Relaxed structures: amorphous Zr67Si24La9 oxide

A learned potential made each cell by melting and quenching, and DFT then relaxed it at 0 K.

A cell of the glass, with its volume free (La4O68Si8Zr23), relaxed in r2SCAN+rVV10:
103
Lattice="10.9845 0 0 0 10.9845 0 0 0 10.9845" pbc="T T T"
La 6.603 0.986 0.084
O 0.798 5.731 0.094
O 2.628 2.137 0.17
O 3.869 4.33 0.368
Zr 4.011 8.975 0.359
O 2.056 9.721 0.439
O 2.758 7.312 0.636
O 0.073 0.926 1.046
O 9.491 4.962 1.203
O 5.399 7.607 1.477
O 8.814 8.727 1.586
O 5.47 2.579 1.689
Zr 3.288 2.964 1.831
O 6.472 5.08 1.837
O 0.341 7.738 1.773
O 4.842 10.146 1.776
Zr 1.829 6.198 2.025
O 7.433 0.196 2.138
Zr 6.749 9.261 2.18
Zr 1.397 10.786 2.163
La 10.26 3.085 2.276
O 1.563 4.143 2.444
O 3.158 0.964 2.53
Si 6.49 3.586 2.482
Si 10.122 8.51 2.602
O 7.912 2.886 2.723
O 3.59 5.739 2.918
O 10.678 9.967 2.978
Zr 5.455 6.394 3.192
O 2.424 9.475 3.371
O 0.916 1.37 3.577
O 7.027 7.796 3.61
Zr 4.139 10.66 3.775
O 5.76 3.915 3.928
O 9.714 7.639 3.889
O 6.096 10.112 4.079
O 3.297 3.201 4.195
O 1.463 6.597 4.197
O 10.529 4.52 4.254
O 4.479 8.215 4.277
La 7.563 0.959 4.394
O 5.14 1.436 4.723
Zr 1.738 4.539 4.725
O 9.776 1.768 4.902
Si 4.754 3 4.876
Si 0.381 1.402 5.067
O 5.76 6.272 5.217
Zr 2.635 8.284 5.184
Zr 6.256 8.458 5.426
Zr 10.451 6.899 5.55
O 3.296 10.225 5.675
O 0.849 2.855 5.824
Zr 9.647 3.746 5.916
O 7.835 9.799 5.901
O 7.782 3.083 6.048
O 0.741 8.471 5.999
O 3.069 4.952 6.152
O 0.865 0.456 6.293
O 8.893 5.62 6.28
O 5.071 3.498 6.408
O 0.567 5.383 6.484
O 3.443 7.238 6.828
Zr 4.965 5.667 6.913
O 5.339 9.61 7.116
O 6.528 7.409 7.314
Si 8.124 10.574 7.306
O 7.125 0.873 7.417
O 9.67 7.807 7.378
O 9.684 10.895 7.371
Zr 6.617 2.834 7.736
Zr 0.137 9.509 7.698
Zr 3.644 10.686 7.701
Zr 1.05 1.996 7.824
O 10.06 3.058 7.91
Zr 2.065 5.736 7.866
Zr 8.22 6.497 8.027
O 3.015 1.621 8.053
O 6.665 4.966 8.119
O 2.049 9.797 8.234
O 1.655 3.802 8.646
O 7.862 9.629 8.609
O 3.926 5.142 8.737
O 1.222 7.308 8.758
Zr 5.968 8.842 8.897
O 0.362 0.882 9.296
O 5.284 2.467 9.323
Si 9.361 3.388 9.345
O 7.851 2.876 9.425
O 9.496 5.032 9.514
Zr 3.425 3.195 9.645
O 4.577 10.277 9.607
O 10.651 9.388 9.747
O 7.465 7.345 9.764
O 4.666 7.661 9.829
Zr 8.736 8.999 10.478
O 8.943 0.242 10.568
Si 10.378 1.006 10.583
O 10.102 2.679 10.602
La 5.603 5.752 10.634
O 9.892 7.251 10.598
Zr 0.966 7.991 10.604
Si 10.148 5.691 10.959
O 6.738 9.554 10.969

A cell of the glass, with its volume free (La2O67Si9Zr23), relaxed in r2SCAN+rVV10:
101
Lattice="10.89 0 0 0 10.89 0 0 0 10.89" pbc="T T T"
Si 3.269 2.891 0.008
O 8.16 0.725 0.106
O 6.239 2.552 0.165
Zr 0.997 5.966 0.406
Zr 4.865 6.571 0.483
O 9.486 9.29 0.589
Si 3.304 8.9 0.653
O 8.074 4.098 0.949
Zr 10.011 0.611 1.104
Si 6.479 3.615 1.357
O 10.623 4.671 1.352
O 5.583 4.947 1.383
O 6.105 8.074 1.434
O 3.445 10.343 1.369
O 3.398 3.161 1.605
O 1.095 0.675 1.674
O 3.413 7.693 1.741
Si 9.392 3.822 1.922
O 0.478 7.357 1.872
O 2.312 5.408 2.241
O 9.42 2.24 2.273
Zr 9.783 8.522 2.406
O 6.617 2.89 2.773
Si 2.751 3.988 2.856
O 8.03 7.948 3.004
Si 6.43 8.183 3.038
O 9.737 10.477 2.961
Zr 2.032 7.253 3.339
O 1.456 3.181 3.415
O 9.084 4.31 3.497
La 2.447 0.389 3.602
O 6.077 9.651 3.71
O 5.593 7.032 3.798
O 2.09 9.075 3.784
O 3.75 4.137 4.138
O 0.285 6.019 4.348
Zr 7.754 2.82 4.388
O 4.871 1.053 4.537
O 10.397 8.45 4.454
Zr 10.884 3.904 4.563
O 7.524 0.761 4.839
Si 6.054 10.858 4.831
O 9.906 2.126 4.985
O 6.141 4.072 5.114
Zr 4.822 5.764 5.099
O 2.974 6.785 5.147
Zr 9.821 10.482 5.064
Si 10.153 7.005 5.194
O 8.64 6.571 5.359
O 0.814 10.772 5.467
O 2.458 1.794 5.58
Zr 4.273 2.646 5.872
O 8.368 9.252 6.078
O 8.354 3.593 6.262
O 5.875 10.338 6.376
O 0.098 4.179 6.529
O 6.183 6.39 6.548
O 3.188 9.803 6.499
O 10.779 7.186 6.691
Zr 2.04 7.974 6.771
O 9.593 0.356 6.922
O 4.328 4.611 6.945
O 5.968 2.406 7.019
Zr 9.778 2.353 7.129
Zr 7.781 7.518 7.051
Zr 2.002 0.496 7.179
Zr 6.817 4.451 7.174
Zr 7.688 10.606 7.558
O 3.656 1.818 7.694
O 3.77 7.686 7.834
O 1.798 6.207 7.862
O 0.929 9.32 7.883
O 8.555 5.946 8.011
Zr 10.647 5.565 8.147
Zr 4.554 9.566 8.084
O 6.531 8.733 8.245
O 0.675 1.998 8.281
O 8.184 1.601 8.351
Zr 3.64 5.695 8.637
O 9.75 3.668 8.814
O 8.836 9.36 8.834
O 2.974 10.613 8.928
O 5.962 0.191 9.001
Zr 5.247 2.142 8.977
O 6.735 3.722 9.008
O 5.376 6.225 9.544
Si 0.364 2.961 9.641
Zr 10.724 9.077 9.558
O 3.916 3.812 9.747
O 0.904 4.539 9.668
O 10.788 6.965 9.848
Zr 8.181 2.581 10.089
O 0.183 0.06 10.182
O 4.483 8.696 10.41
O 3.943 1.456 10.613
O 1.72 2.46 10.571
O 2.933 6.131 10.576
La 7.047 9.577 10.629
Zr 2.155 0.286 10.809
O 10.168 2.406 10.763
O 1.827 8.997 10.827

A cell of the glass, with its volume free (La4O68Si8Zr23), relaxed in r2SCAN+rVV10:
103
Lattice="11.0612 0 0 0 11.0612 0 0 0 11.0612" pbc="T T T"
Zr 6.968 8.47 0.217
O 3.153 4.973 0.381
Zr 4.639 3.258 0.535
O 0.807 4.417 0.643
O 7.367 6.502 0.829
O 2.557 8.106 0.753
O 2.877 11.054 0.772
O 8.975 8.979 0.926
Si 8.432 5.326 1.056
O 7.243 10.969 1.166
Si 2.551 9.569 1.439
Zr 5.176 10.863 1.502
Si 2.077 4.678 1.624
Zr 0.285 0.581 1.751
O 10.277 2.524 1.905
O 7.812 4.038 1.951
O 1.013 9.723 1.992
O 5.021 4.694 2.05
O 9.64 5.629 2.152
O 6.376 8.782 2.181
O 4.966 1.823 2.301
O 2.584 3.298 2.333
La 0.039 7.464 2.354
O 3.759 9.541 2.525
O 2.037 5.925 2.683
Zr 8.117 9.911 2.816
La 4.348 7.196 2.904
O 9.798 11.051 2.873
Zr 9.678 3.815 3.412
Zr 6.375 4.303 3.384
O 1.08 1.017 3.47
O 9.151 8.288 3.508
O 5.917 11.012 3.67
Si 5.184 1.415 3.879
O 0.507 4.131 4.059
Zr 2.203 2.55 4.233
O 5.934 6.043 4.245
O 3.731 1.351 4.541
O 9.267 2.192 4.513
O 6.142 2.585 4.46
O 8.083 4.57 4.732
O 0.131 7.085 4.783
Zr 10.519 0.593 4.871
O 4.8 8.607 4.949
O 8.187 10.318 4.866
O 3.008 6.847 5.209
Zr 1.345 5.605 5.262
O 3.178 4.036 5.48
Zr 9.565 8.317 5.492
Zr 6.263 9.862 5.549
O 0.891 1.957 5.702
O 11.001 9.866 5.691
O 7.344 8.066 5.897
Zr 7.1 6.001 6.007
Si 4.004 7.75 6.125
O 5.723 0.638 6.274
La 7.759 2.371 6.381
O 9.157 6.564 6.472
O 5.758 4.295 6.69
Si 4.167 3.883 6.79
O 0.66 4.643 6.845
O 9.835 0.97 6.866
O 5.119 6.807 6.88
O 3.369 8.742 7.207
O 4.108 2.351 7.318
Zr 0.011 2.599 7.408
O 9.102 9.341 7.368
O 9.3 3.56 7.557
O 5.987 9.494 7.573
Si 5.125 1.149 7.717
Zr 10.909 10.175 7.893
O 3.55 4.729 8.074
O 7.267 6.109 8.093
Zr 7.577 8.317 8.146
O 0.5 8.329 8.191
O 1.03 0.841 8.315
O 6.535 1.563 8.443
La 9.935 5.67 8.482
O 4.215 0.219 8.678
Zr 5.305 5.861 8.85
Zr 4.44 9.132 8.956
O 0.455 3.399 9.272
O 1.072 5.976 9.336
O 3.643 7.137 9.382
O 6.034 7.702 9.568
O 2.473 9.739 9.586
Zr 2.193 4.434 9.698
O 8.859 7.726 9.724
O 7.503 9.876 9.718
Zr 1.717 7.829 9.778
Zr 2.355 0.724 9.856
O 10.323 10.108 9.888
O 5.492 4.375 10.184
Zr 7.275 0.756 10.255
O 3.115 2.591 10.277
O 8.897 1.826 10.367
Si 9.819 8.748 10.588
O 9.138 4.736 10.768
O 0.673 1.357 11.014
O 5.509 1.418 11.029
Zr 10.363 3.021 10.989
O 0.02 7.83 11.032
O 5.133 9.597 10.975

A cell of the glass, with its volume free (La2O65Si8Zr23), relaxed in r2SCAN+rVV10:
98
Lattice="10.7779 0 0 0 10.7779 0 0 0 10.7779" pbc="T T T"
Zr 9.905 7.288 0.019
O 1.209 0.26 0.087
O 6.29 5.437 0.154
Si 2.827 3.931 0.304
O 1.204 3.682 0.39
Si 6.945 9.039 0.479
O 9.36 5.308 0.741
Zr 4.514 6.375 0.73
O 8.494 8.62 0.801
O 6.608 10.62 0.792
O 2.655 7.324 0.922
Zr 0.329 1.636 1.234
O 5.822 8.14 1.238
O 9.347 0.414 1.317
O 7.222 2.591 1.299
Zr 1.911 9.226 1.254
Zr 7.625 4.557 1.496
O 3.482 10.463 1.472
O 3.768 4.39 1.6
O 10.734 7.956 1.95
O 2.316 2.057 2.137
Si 3.501 0.941 2.449
Zr 9.508 9.598 2.519
O 4.931 1.637 2.614
O 0.712 10.638 2.581
Zr 6.664 0.665 2.668
O 7.168 6.192 2.711
O 4.545 6.616 2.783
O 7.587 9.512 3.021
O 10.584 2.584 3.132
O 8.368 3.921 3.419
Zr 5.985 8.044 3.397
O 2.078 8.761 3.368
Zr 0.854 6.921 3.632
Zr 3.965 4.899 3.684
O 1.885 5.157 3.749
O 5.263 9.967 3.66
O 8.237 1.291 3.775
O 2.841 0.455 3.945
Si 9.155 2.6 3.975
O 9.831 6.216 3.957
Zr 1.696 2.395 4.226
Si 1.27 10.164 4.162
O 10.556 9.26 4.404
Zr 8.035 5.692 4.531
O 3.644 3.011 4.571
O 5.868 4.572 4.621
O 0.619 0.833 5.005
O 7.359 7.7 4.983
O 4.685 7.848 5.076
Zr 4 9.804 5.311
O 9.423 2.81 5.567
O 0.949 7.099 5.625
O 1.993 9.689 5.659
O 3.71 5.276 5.775
O 1.325 3.049 6.023
O 4.84 0.741 6.077
Zr 4.918 3.481 6.164
O 7.003 10.078 6.304
Si 7.511 8.496 6.437
O 8.318 5.329 6.473
Zr 0.177 8.793 6.494
O 6.695 2.274 6.645
La 1.36 5.169 6.737
Si 6.251 0.666 6.893
Zr 4.597 6.787 6.892
O 9.041 8.443 6.874
Zr 10.765 1.74 6.978
Zr 8.286 3.551 7.322
O 4.263 8.971 7.275
O 6.558 7.593 7.412
O 5.747 5.041 7.536
O 0.101 10.58 7.564
O 3.677 2.98 7.675
O 2.896 6.426 7.828
O 10.378 3.864 7.922
O 8.973 1.678 7.975
O 1.354 8.417 8.066
O 6.102 0.456 8.489
O 1.445 1.786 8.546
O 3.468 0.438 8.783
Si 3.062 2.025 8.8
Zr 6.82 6.113 9.017
Zr 1.525 10.301 9.033
Zr 4.851 9.511 9.052
O 8.018 4.128 9.255
O 8.605 6.842 9.385
O 4.824 7.212 9.467
Zr 2.237 7.176 9.563
O 0.51 6.044 9.684
O 6.742 8.953 9.678
Zr 10.249 4.249 9.92
O 3.046 9.119 9.983
La 7.876 1.36 10.146
O 3.15 5.276 10.204
O 3.417 2.634 10.275
O 0.6 8.651 10.372
O 9.858 2.452 10.645

A cell of the glass, with its volume free (La4O68Si8Zr23), relaxed in r2SCAN+rVV10:
103
Lattice="10.9314 0 0 0 10.9314 0 0 0 10.9314" pbc="T T T"
O 1.431 6.824 0.177
O 0.122 10.43 0.176
O 6.44 5.316 0.358
O 7.19 8.607 0.416
Si 8.947 2.123 0.477
O 4.246 0.83 0.891
Si 2.17 3.537 0.862
O 1.924 1.95 1.035
O 9.069 6.239 1.223
O 0.784 4.327 1.3
O 7.683 1.602 1.362
O 3.45 4.371 1.49
O 10.12 1.99 1.586
Si 0.273 9.746 1.645
Zr 0.224 6.378 1.675
O 10.44 8.319 1.668
O 1.923 9.836 1.746
La 6.059 10.494 1.843
La 6.658 3.669 2.215
La 3.503 7.985 2.199
Zr 8.129 7.951 2.235
O 8.296 10 2.325
O 6.222 7.865 2.73
O 10.789 10.638 2.891
Zr 10.908 3.324 3.004
Zr 8.956 0.782 3.144
O 1.493 6.912 3.126
O 4.364 6.163 3.42
O 4.393 9.92 3.35
O 8.76 3.184 3.473
O 1.929 3.192 3.579
La 2.213 0.525 3.653
O 6.9 0.984 3.737
O 10.47 5.224 3.662
O 7.305 5.467 3.682
O 4.962 3.087 3.755
Zr 3.507 4.474 4.019
O 8.743 7.98 4.141
O 10.682 1.708 4.197
Zr 5.948 6.846 4.695
O 2.486 9.381 4.919
Zr 8.598 4.606 4.968
Zr 0.628 6.614 5.034
O 9.134 10.647 5.031
Zr 5.797 1.787 5.189
O 10.925 8.606 5.199
O 6.269 8.714 5.205
O 3.958 0.868 5.257
Si 9.327 9.014 5.266
O 2.212 5.365 5.399
Zr 4.543 9.653 5.509
O 7.11 3.313 5.68
O 4.758 5.024 5.816
O 4.224 7.586 5.957
O 1.495 0.778 6.059
Zr 10.426 1.152 6.103
O 9.911 5.892 6.096
O 7.204 5.907 6.293
O 9.744 3.105 6.519
O 6.064 0.162 6.62
O 8.734 8.522 6.703
Zr 1.518 9.413 6.699
O 1.462 7.329 6.847
O 4.814 2.608 6.971
Zr 3.369 6.134 7.001
O 10.676 10.309 7.115
Zr 3.204 1.309 7.275
Zr 6.119 4.157 7.319
O 3.348 10.152 7.32
Zr 8.682 6.736 7.491
O 2.079 2.919 7.623
O 9.049 0.966 7.727
Zr 7.088 0.475 8.272
O 7.056 2.499 8.343
O 1.777 5.338 8.31
O 8.054 4.771 8.433
Zr 9.131 2.977 8.467
O 4.738 5.167 8.563
O 3.207 7.534 8.68
Si 1.524 3.818 8.805
O 0.684 8.957 8.885
O 1.183 0.68 9.098
O 8.119 9.742 9.138
Zr 10.357 10.612 9.114
O 0.002 3.554 9.222
O 9.97 6.479 9.195
Zr 0.998 7.066 9.162
O 7.445 7.149 9.193
O 5.557 8.85 9.21
O 3.69 1.263 9.392
Si 4.135 8.249 9.789
Si 7.087 8.634 9.759
O 9.235 1.348 10.037
O 6.157 0.562 10.087
O 2.495 3.839 10.187
Zr 8.243 5.604 10.425
Si 4.893 1.501 10.478
Zr 4.563 5.004 10.581
O 3.386 9.429 10.583
O 5.279 3.051 10.746
Zr 2.259 0.227 10.772
O 8.654 3.65 10.909
O 4.393 7.068 10.929

A cell of the glass, with its volume free (La2O67Si9Zr23), relaxed in r2SCAN+rVV10:
101
Lattice="10.8612 0 0 0 10.8612 0 0 0 10.8612" pbc="T T T"
Zr 7.842 5.657 0.005
La 9.915 9.553 0.118
Si 0.414 5.218 0.267
O 3.334 7.034 0.256
O 9.71 4.818 0.403
O 1.296 3.929 0.597
O 8.225 7.609 0.638
O 5.912 6.238 0.67
O 3.46 1.894 0.84
Zr 2.567 8.758 0.815
Zr 4.72 0.224 0.973
O 7.437 1.957 1.232
O 1.198 10.201 1.341
O 4.322 4.17 1.385
O 0.638 6.424 1.352
O 6.576 10.409 1.358
Zr 6.522 8.369 1.485
Zr 8.937 3.132 1.709
O 7.554 4.662 1.824
O 4.276 9.237 2.019
O 9.433 0.337 2.093
Zr 2.37 3.101 2.056
Zr 5.631 5.182 2.521
O 10.267 8.844 2.63
Si 1.358 6.408 2.805
O 2.404 7.644 2.766
Zr 7.598 0.558 2.876
O 5.165 1.085 2.898
O 0.765 2.046 2.913
O 5.848 7.251 3.05
Zr 0.379 10.721 3.026
O 1.998 4.95 3.114
O 7.715 9.239 3.15
O 8.67 2.355 3.543
O 9.883 4.505 3.51
O 8.722 6.848 3.64
Si 9.054 8.455 3.634
O 5.862 3.465 3.766
O 3.304 2.908 3.935
Zr 4.123 7.859 3.916
Si 4.783 2.236 3.976
O 4.274 5.717 4.002
O 0.426 6.673 4.098
Si 9.86 5.907 4.324
O 1.781 10.096 4.389
Zr 10.47 2.803 4.609
O 7.468 0.581 5.023
O 10.457 0.742 5.052
O 9.506 8.88 5.123
Zr 2.844 4.939 5.277
O 4.785 9.22 5.356
O 5.039 1.622 5.455
O 0.864 4.12 5.578
O 3.081 7.098 5.65
La 6.953 3.235 5.907
O 9.682 5.862 5.94
O 9.294 2.768 6.243
Zr 1.141 10.663 6.173
Zr 5.826 10.827 6.31
O 4.211 4.006 6.48
Zr 8.882 0.613 6.624
O 1.972 1.324 7.017
O 6.662 5.049 7.025
Zr 9.664 8.114 7.011
O 7.785 7.409 7.08
Zr 3.692 8.513 7.076
O 7.493 9.928 7.175
O 10.312 10.08 7.208
Zr 0.04 4.834 7.472
O 2.183 4.855 7.526
O 6.994 1.532 7.605
O 0.504 7.099 7.624
O 2.11 9.642 7.669
O 4.467 10.567 7.745
Si 7.636 5.972 7.827
Si 3.529 4.057 7.964
O 5.308 7.983 8.031
O 9.379 1.327 8.511
O 9.017 5.357 8.454
O 2.93 7.243 8.596
Zr 2.791 0.587 8.742
O 0.186 3.318 8.708
O 3.521 2.633 8.814
Zr 7.18 8.814 8.885
Si 1.361 7.239 9.031
O 9.167 8.38 9.006
O 4.384 4.859 9.139
O 6.904 6.507 9.226
Si 10.589 1.957 9.422
O 0.926 0.899 9.657
O 0.795 5.813 9.662
Zr 7.604 1.6 9.77
Zr 4.746 6.883 9.762
O 7.85 10.48 9.947
O 6.827 3.691 10.123
O 1.055 8.4 10.11
O 5.543 1.322 10.232
O 5.751 8.636 10.439
Zr 4.857 3.237 10.481
O 3.374 10.225 10.471
O 9.605 2.17 10.735
